Relaxed structures from a DFT study of SiH2Cl2 adsorbed on Si(100)-(2×1), with one NH2 and one H on each dimer, and every NH2 on the same side of the row

They can include metastable forms and reference structures, such as a clean host or a free molecule. Learned potentials proposed many of the starting structures, and made any amorphous part.

A slab (Cl2H30N4Si57), relaxed in r2SCAN+rVV10 with the first 32 atoms held:
93
Lattice="10.8715 0 0 0 10.8715 0 0 0 32" pbc="T T F"
H 0.806 0.806 5.006
H 6.239 0.804 5
H 1.912 1.912 5.006
H 7.35 1.914 5
H 3.524 3.524 5.006
H 8.957 3.522 5
H 4.63 4.63 5.006
H 10.068 4.632 5
H 0.804 6.239 5
H 6.242 6.242 5.006
H 7.348 7.348 5.006
H 1.914 7.35 5
H 3.522 8.957 5
H 8.959 8.959 5.006
H 4.632 10.068 5
H 10.066 10.066 5.006
Si 0 0 5.928
Si 5.436 0 5.928
Si 2.718 2.718 5.928
Si 8.154 2.718 5.928
Si 0 5.436 5.928
Si 5.436 5.436 5.928
Si 2.718 8.154 5.928
Si 8.154 8.154 5.928
Si 4.077 1.359 7.287
Si 9.513 1.359 7.287
Si 1.359 4.077 7.287
Si 6.795 4.077 7.287
Si 4.077 6.795 7.287
Si 9.513 6.795 7.287
Si 1.359 9.513 7.287
Si 6.795 9.513 7.287
Si 8.132 0.024 8.641
Si 5.458 2.702 8.644
Si 10.849 2.738 8.646
Si 8.173 5.41 8.643
Si 2.698 5.46 8.643
Si 0.03 8.134 8.643
Si 5.408 8.178 8.645
Si 2.735 10.848 8.646
Si 1.353 1.354 9.929
Si 4.079 4.085 9.925
Si 6.783 6.786 9.916
Si 9.526 9.524 9.914
Si 6.793 1.359 10.075
Si 9.508 4.072 10.08
Si 1.375 6.804 10.081
Si 4.066 9.508 10.086
Si 2.732 2.708 11.23
Si 8.172 8.139 11.198
Si 10.87 -0.001 11.266
Si 5.425 5.446 11.265
Si 5.425 0.005 11.467
Si 8.155 2.701 11.483
Si 0.017 5.432 11.453
Si 2.725 8.152 11.513
Si 3.993 1.419 12.738
Si 1.442 4.004 12.692
Si 6.713 4.125 12.72
Si 9.463 6.863 12.688
Si 6.885 9.44 12.659
Si 9.578 1.287 12.761
Si 4.144 6.719 12.796
Si 1.29 9.588 12.758
Si 7.693 5.905 13.891
Si 6.032 7.633 13.896
Si 10.354 8.644 13.938
Si 2.182 0.534 13.958
Si 0.484 2.272 13.962
Si 4.92 3.214 13.952
Si 3.189 4.902 14
Si 8.636 10.334 13.956
H 3.501 8.561 15.051
H 8.032 5.593 15.316
H 10.668 8.245 15.34
H 2.552 0.198 15.363
H 5.306 2.84 15.351
N 0.017 2.906 15.502
N 2.644 5.151 15.634
N 5.877 8.164 15.634
N 8.063 10.532 15.601
H 7.413 0.413 15.792
H 2.015 5.925 15.82
H 6.45 9.009 15.754
H 0.694 3.515 15.95
H 10.455 2.298 16.181
H 6.313 7.472 16.24
H 8.746 10.483 16.346
H 3.334 5.117 16.372
Si 3.951 8.439 16.457
H 4.254 7.17 17.15
Cl 1.927 8.506 17.25
Cl 4.654 10.18 17.361

A slab (Cl2H30N4Si57), relaxed in r2SCAN+rVV10 with the first 32 atoms held:
93
Lattice="10.8715 0 0 0 10.8715 0 0 0 32" pbc="T T F"
H 0.806 0.806 5.006
H 6.239 0.804 5
H 1.912 1.912 5.006
H 7.35 1.914 5
H 3.524 3.524 5.006
H 8.957 3.522 5
H 4.63 4.63 5.006
H 10.068 4.632 5
H 0.804 6.239 5
H 6.242 6.242 5.006
H 7.348 7.348 5.006
H 1.914 7.35 5
H 3.522 8.957 5
H 8.959 8.959 5.006
H 4.632 10.068 5
H 10.066 10.066 5.006
Si 0 0 5.928
Si 5.436 0 5.928
Si 2.718 2.718 5.928
Si 8.154 2.718 5.928
Si 0 5.436 5.928
Si 5.436 5.436 5.928
Si 2.718 8.154 5.928
Si 8.154 8.154 5.928
Si 4.077 1.359 7.287
Si 9.513 1.359 7.287
Si 1.359 4.077 7.287
Si 6.795 4.077 7.287
Si 4.077 6.795 7.287
Si 9.513 6.795 7.287
Si 1.359 9.513 7.287
Si 6.795 9.513 7.287
Si 8.129 0.023 8.642
Si 5.454 2.696 8.645
Si 10.85 2.743 8.645
Si 8.179 5.415 8.643
Si 2.695 5.456 8.644
Si 0.023 8.126 8.643
Si 5.414 8.178 8.644
Si 2.742 10.852 8.644
Si 1.365 1.367 9.922
Si 4.073 4.076 9.925
Si 6.799 6.797 9.919
Si 9.507 9.506 9.912
Si 6.792 1.358 10.079
Si 9.516 4.081 10.085
Si 1.356 6.785 10.083
Si 4.078 9.515 10.081
Si 5.446 5.431 11.23
Si 8.156 8.153 11.244
Si 0.005 10.86 11.215
Si 2.717 2.723 11.259
Si 8.155 2.716 11.472
Si 0.008 5.425 11.499
Si 2.725 8.139 11.468
Si 5.443 10.867 11.485
Si 9.597 1.28 12.694
Si 4.013 1.43 12.733
Si 6.726 4.145 12.724
Si 4.174 6.728 12.712
Si 9.438 6.863 12.732
Si 6.883 9.447 12.739
Si 1.284 9.567 12.699
Si 1.45 4.011 12.774
Si 2.21 0.479 13.91
Si 7.639 5.942 13.942
Si 10.366 8.662 13.938
Si 0.496 2.199 13.955
Si 4.936 3.227 13.952
Si 3.259 4.972 13.99
Si 5.948 7.671 13.977
Si 8.682 10.394 13.967
H 2.597 0.037 15.288
H 5.339 2.848 15.343
H 8.02 5.56 15.339
H 10.756 8.296 15.337
N 8.412 0.063 15.607
N 0.065 2.586 15.619
N 3.013 5.568 15.602
N 5.633 8.156 15.613
H 7.755 0.826 15.716
H 2.558 6.466 15.695
H 10.669 3.546 15.797
H 5.213 9.063 15.764
H 10.226 1.972 16.008
H 2.718 2.568 15.994
H 5.197 7.472 16.218
H 2.686 4.948 16.331
H 8.174 10.213 16.277
H 1.285 0.948 17.346
Si 2.194 2.094 17.283
Cl 3.898 1.46 18.284
Cl 1.467 3.693 18.36

A slab (Cl2H30N4Si57), relaxed in r2SCAN+rVV10 with the first 32 atoms held:
93
Lattice="10.8715 0 0 0 10.8715 0 0 0 32" pbc="T T F"
H 0.806 0.806 5.006
H 6.239 0.804 5
H 1.912 1.912 5.006
H 7.35 1.914 5
H 3.524 3.524 5.006
H 8.957 3.522 5
H 4.63 4.63 5.006
H 10.068 4.632 5
H 0.804 6.239 5
H 6.242 6.242 5.006
H 7.348 7.348 5.006
H 1.914 7.35 5
H 3.522 8.957 5
H 8.959 8.959 5.006
H 4.632 10.068 5
H 10.066 10.066 5.006
Si 0 0 5.928
Si 5.436 0 5.928
Si 2.718 2.718 5.928
Si 8.154 2.718 5.928
Si 0 5.436 5.928
Si 5.436 5.436 5.928
Si 2.718 8.154 5.928
Si 8.154 8.154 5.928
Si 4.077 1.359 7.287
Si 9.513 1.359 7.287
Si 1.359 4.077 7.287
Si 6.795 4.077 7.287
Si 4.077 6.795 7.287
Si 9.513 6.795 7.287
Si 1.359 9.513 7.287
Si 6.795 9.513 7.287
Si 8.133 0.024 8.642
Si 5.459 2.702 8.644
Si 10.848 2.738 8.645
Si 8.172 5.41 8.644
Si 2.697 5.461 8.642
Si 0.029 8.134 8.643
Si 5.41 8.177 8.645
Si 2.736 10.846 8.645
Si 1.353 1.351 9.924
Si 4.081 4.088 9.923
Si 6.783 6.787 9.92
Si 9.524 9.523 9.916
Si 6.797 1.362 10.075
Si 9.506 4.071 10.081
Si 1.371 6.802 10.081
Si 4.068 9.506 10.086
Si 2.733 2.706 11.218
Si 8.171 8.14 11.205
Si 5.423 5.448 11.268
Si 0 10.87 11.265
Si 5.432 0.003 11.463
Si 8.155 2.704 11.489
Si 0.011 5.431 11.456
Si 2.725 8.148 11.509
Si 4.001 1.424 12.722
Si 1.439 3.993 12.681
Si 6.713 4.132 12.727
Si 9.457 6.861 12.698
Si 6.884 9.441 12.668
Si 9.581 1.284 12.764
Si 4.136 6.716 12.799
Si 1.292 9.585 12.752
Si 2.199 0.529 13.941
Si 7.676 5.92 13.905
Si 6.006 7.648 13.911
Si 10.362 8.642 13.943
Si 0.494 2.261 13.963
Si 4.918 3.215 13.95
Si 3.176 4.892 13.993
Si 8.641 10.333 13.962
H 3.346 8.16 15.203
H 2.594 0.191 15.34
H 5.301 2.828 15.345
H 8.02 5.602 15.327
H 10.693 8.245 15.344
N 0.047 2.887 15.512
N 2.577 5.111 15.611
N 5.811 8.183 15.636
N 8.081 10.563 15.612
H 1.829 5.786 15.726
H 7.524 0.517 15.796
H 6.395 9.015 15.778
H 0.751 3.461 15.964
H 10.482 2.272 16.184
H 6.208 7.477 16.252
H 8.771 10.461 16.345
H 3.252 5.267 16.35
Si 3.854 8.554 16.535
H 4.415 9.88 16.848
Cl 1.899 8.915 17.373
Cl 4.376 7.02 17.872

A slab (Cl2H30N4Si57), relaxed in r2SCAN+rVV10 with the first 32 atoms held:
93
Lattice="10.8715 0 0 0 10.8715 0 0 0 32" pbc="T T F"
H 0.806 0.806 5.006
H 6.239 0.804 5
H 1.912 1.912 5.006
H 7.35 1.914 5
H 3.524 3.524 5.006
H 8.957 3.522 5
H 4.63 4.63 5.006
H 10.068 4.632 5
H 0.804 6.239 5
H 6.242 6.242 5.006
H 7.348 7.348 5.006
H 1.914 7.35 5
H 3.522 8.957 5
H 8.959 8.959 5.006
H 4.632 10.068 5
H 10.066 10.066 5.006
Si 0 0 5.928
Si 5.436 0 5.928
Si 2.718 2.718 5.928
Si 8.154 2.718 5.928
Si 0 5.436 5.928
Si 5.436 5.436 5.928
Si 2.718 8.154 5.928
Si 8.154 8.154 5.928
Si 4.077 1.359 7.287
Si 9.513 1.359 7.287
Si 1.359 4.077 7.287
Si 6.795 4.077 7.287
Si 4.077 6.795 7.287
Si 9.513 6.795 7.287
Si 1.359 9.513 7.287
Si 6.795 9.513 7.287
Si 8.132 0.025 8.645
Si 5.461 2.697 8.643
Si 10.848 2.739 8.644
Si 8.176 5.409 8.643
Si 2.696 5.46 8.644
Si 0.024 8.135 8.644
Si 5.411 8.178 8.642
Si 2.736 10.85 8.645
Si 1.355 1.36 9.926
Si 4.081 4.081 9.918
Si 6.79 6.79 9.911
Si 9.519 9.521 9.922
Si 6.798 1.364 10.085
Si 9.509 4.069 10.083
Si 1.36 6.799 10.081
Si 4.074 9.513 10.079
Si 2.728 2.715 11.23
Si 5.438 5.437 11.243
Si 8.159 8.143 11.215
Si 10.87 0.007 11.259
Si 5.437 0 11.471
Si 8.161 2.709 11.499
Si 0.007 5.424 11.468
Si 2.724 8.151 11.485
Si 4.009 1.431 12.724
Si 1.456 4.014 12.711
Si 6.721 4.148 12.732
Si 4.165 6.733 12.739
Si 9.438 6.853 12.701
Si 6.88 9.436 12.693
Si 1.295 9.587 12.734
Si 9.603 1.296 12.773
Si 4.921 3.227 13.943
Si 7.648 5.948 13.938
Si 10.362 8.638 13.912
Si 2.218 0.513 13.951
Si 0.541 2.259 13.988
Si 3.23 4.957 13.976
Si 5.964 7.679 13.967
Si 8.647 10.358 13.956
H 2.62 0.137 15.343
H 5.301 2.845 15.34
H 8.038 5.58 15.337
H 10.752 8.2 15.291
N 0.297 2.855 15.6
N 2.915 5.446 15.612
N 5.696 8.224 15.607
N 8.213 10.752 15.616
H 10.715 3.755 15.692
H 5.042 8.991 15.712
H 7.938 0.84 15.788
H 2.491 6.352 15.759
H 7.511 10.133 16.012
H 0.002 10.742 15.953
H 2.478 4.762 16.218
H 10.838 2.237 16.329
H 5.45 7.505 16.277
H 9.473 9.116 17.328
Si 10.393 10.254 17.254
Cl 1.252 9.597 18.187
Cl 9.702 0.97 18.369

A slab (Cl2H30N4Si57), relaxed in r2SCAN+rVV10 with the first 32 atoms held:
93
Lattice="10.8715 0 0 0 10.8715 0 0 0 32" pbc="T T F"
H 0.806 0.806 5.006
H 6.239 0.804 5
H 1.912 1.912 5.006
H 7.35 1.914 5
H 3.524 3.524 5.006
H 8.957 3.522 5
H 4.63 4.63 5.006
H 10.068 4.632 5
H 0.804 6.239 5
H 6.242 6.242 5.006
H 7.348 7.348 5.006
H 1.914 7.35 5
H 3.522 8.957 5
H 8.959 8.959 5.006
H 4.632 10.068 5
H 10.066 10.066 5.006
Si 0 0 5.928
Si 5.436 0 5.928
Si 2.718 2.718 5.928
Si 8.154 2.718 5.928
Si 0 5.436 5.928
Si 5.436 5.436 5.928
Si 2.718 8.154 5.928
Si 8.154 8.154 5.928
Si 4.077 1.359 7.287
Si 9.513 1.359 7.287
Si 1.359 4.077 7.287
Si 6.795 4.077 7.287
Si 4.077 6.795 7.287
Si 9.513 6.795 7.287
Si 1.359 9.513 7.287
Si 6.795 9.513 7.287
Si 8.127 0.024 8.644
Si 5.456 2.694 8.643
Si 10.851 2.741 8.643
Si 8.178 5.414 8.643
Si 2.696 5.457 8.645
Si 0.019 8.131 8.644
Si 5.414 8.179 8.644
Si 2.742 10.851 8.644
Si 1.366 1.365 9.921
Si 4.074 4.071 9.921
Si 6.795 6.796 9.918
Si 9.505 9.511 9.92
Si 6.789 1.357 10.084
Si 9.514 4.076 10.08
Si 1.358 6.795 10.079
Si 4.08 9.518 10.083
Si 5.445 5.425 11.228
Si 8.152 8.149 11.247
Si 0.004 10.868 11.223
Si 2.722 2.717 11.255
Si 5.431 0.005 11.497
Si 8.152 2.714 11.473
Si 0.013 5.425 11.478
Si 2.724 8.152 11.471
Si 9.61 1.305 12.707
Si 1.446 4.012 12.744
Si 6.726 4.145 12.723
Si 4.156 6.713 12.703
Si 9.444 6.849 12.719
Si 6.849 9.427 12.745
Si 1.297 9.592 12.71
Si 4.002 1.433 12.758
Si 7.642 5.943 13.932
Si 10.386 8.643 13.915
Si 8.694 10.354 13.876
Si 2.192 0.508 13.957
Si 0.505 2.239 13.986
Si 4.939 3.232 13.958
Si 3.246 4.954 13.985
Si 5.907 7.644 13.974
H 2.53 0.082 15.346
H 8.024 5.561 15.33
H 10.73 8.31 15.332
H 5.34 2.875 15.352
N 5.307 8.086 15.545
N 0.148 2.745 15.601
N 2.998 5.495 15.623
H 10.278 3.418 15.734
H 2.298 6.216 15.753
Cl 8.251 10.87 15.876
H 4.732 7.372 15.981
H 5.973 8.447 16.217
H 0.114 2.048 16.331
H 2.84 4.763 16.307
H 4.611 10.213 16.391
H 5.825 0.461 16.585
N 5.008 0.042 17.003
Cl 2.851 2.351 17.566
Si 4.127 0.824 18.209
H 3.228 10.724 18.861
H 5.059 1.48 19.145

A slab (H28N4Si56), relaxed in r2SCAN+rVV10 with the first 32 atoms held:
88
Lattice="10.8715 0 0 0 10.8715 0 0 0 28" pbc="T T F"
H 0.806 0.806 5.006
H 6.239 0.804 5
H 1.912 1.912 5.006
H 7.35 1.914 5
H 3.524 3.524 5.006
H 8.957 3.522 5
H 4.63 4.63 5.006
H 10.068 4.632 5
H 0.804 6.239 5
H 6.242 6.242 5.006
H 7.348 7.348 5.006
H 1.914 7.35 5
H 3.522 8.957 5
H 8.959 8.959 5.006
H 4.632 10.068 5
H 10.066 10.066 5.006
Si 0 0 5.928
Si 5.436 0 5.928
Si 2.718 2.718 5.928
Si 8.154 2.718 5.928
Si 0 5.436 5.928
Si 5.436 5.436 5.928
Si 2.718 8.154 5.928
Si 8.154 8.154 5.928
Si 4.077 1.359 7.287
Si 9.513 1.359 7.287
Si 1.359 4.077 7.287
Si 6.795 4.077 7.287
Si 4.077 6.795 7.287
Si 9.513 6.795 7.287
Si 1.359 9.513 7.287
Si 6.795 9.513 7.287
Si 8.131 0.024 8.644
Si 5.46 2.699 8.642
Si 10.848 2.74 8.645
Si 8.174 5.411 8.644
Si 2.696 5.46 8.644
Si 0.024 8.135 8.642
Si 5.412 8.176 8.645
Si 2.738 10.847 8.644
Si 1.355 1.355 9.921
Si 4.083 4.083 9.92
Si 6.791 6.79 9.921
Si 9.518 9.519 9.92
Si 6.796 1.364 10.079
Si 9.509 4.074 10.083
Si 1.361 6.799 10.079
Si 4.073 9.509 10.083
Si 2.735 2.705 11.224
Si 8.171 8.141 11.223
Si 10.87 0.003 11.254
Si 5.434 5.439 11.254
Si 5.44 -0.001 11.469
Si 8.157 2.71 11.49
Si 0.004 5.435 11.469
Si 2.721 8.146 11.49
Si 4.004 1.416 12.726
Si 1.44 3.995 12.688
Si 6.729 4.15 12.732
Si 9.44 6.852 12.725
Si 6.876 9.431 12.688
Si 1.293 9.586 12.732
Si 9.579 1.283 12.757
Si 4.144 6.718 12.756
Si 2.199 0.519 13.94
Si 4.931 3.215 13.932
Si 7.634 5.955 13.94
Si 10.367 8.651 13.932
Si 0.494 2.254 13.954
Si 3.204 4.9 13.963
Si 5.93 7.69 13.954
Si 8.639 10.335 13.963
H 2.575 0.15 15.342
H 5.296 2.848 15.34
H 8.011 5.587 15.342
H 10.731 8.283 15.34
N 0.04 2.887 15.503
N 5.475 8.324 15.502
N 2.678 5.142 15.617
N 8.113 10.577 15.617
H 7.43 0.436 15.775
H 1.995 5.873 15.776
H 0.739 3.452 15.971
H 6.174 8.889 15.971
H 10.422 2.3 16.161
H 4.985 7.737 16.16
H 3.395 5.194 16.328
H 8.829 10.63 16.328
